Relaxed structures from a DFT study of a free-standing (100) film of 6 cation layers cut from monoclinic (P21/c) HfO2; with 2 HCl taken up on each face per 27 Å² cell

They can include metastable forms, forms that only their symmetry keeps from distorting, and reference structures, such as a clean host or a free molecule. Many lattices were held, and may come from another functional. Learned potentials proposed many of the starting structures, and made any amorphous part.

A film (4 Cl, 4 H, 12 Hf and 24 O atoms), relaxed in r2SCAN+rVV10:
44
Lattice="5.1829 0 0 0 5.2489 0 0 0 30.8" pbc="T T F"
Cl 2.976 0.642 7.002
Cl 4.794 3.266 7.002
H 0.281 0.598 7.607
H 2.305 3.222 7.607
O 0.55 0.8 8.515
O 2.037 3.425 8.515
Hf 2.406 0.176 9.275
Hf 0.18 2.8 9.275
O 3.809 1.519 10.132
O 3.961 4.143 10.131
O 1.338 1.571 10.651
O 1.249 4.195 10.652
Hf 4.979 0.273 11.502
Hf 2.791 2.897 11.502
O 4.382 2.069 12.509
O 3.389 4.693 12.509
O 0.799 0.196 13.274
O 1.788 2.82 13.274
Hf 0.209 1.997 14.281
Hf 2.379 4.621 14.281
O 3.838 0.671 15.131
O 3.932 3.296 15.131
O 1.341 0.774 15.668
O 1.247 3.398 15.669
Hf 2.8 2.074 16.519
Hf 4.971 4.698 16.519
O 4.381 1.251 17.525
O 3.391 3.875 17.526
O 1.79 2.003 18.291
O 0.797 4.627 18.291
Hf 0.2 1.175 19.298
Hf 2.388 3.8 19.298
O 3.93 2.502 20.148
O 3.841 5.126 20.148
O 1.217 2.555 20.668
O 1.37 5.179 20.668
Hf 2.773 1.273 21.524
Hf 4.999 3.897 21.524
O 4.629 0.649 22.284
O 3.142 3.274 22.284
H 4.898 0.853 23.192
H 2.873 3.477 23.192
Cl 2.203 0.811 23.798
Cl 0.385 3.435 23.798
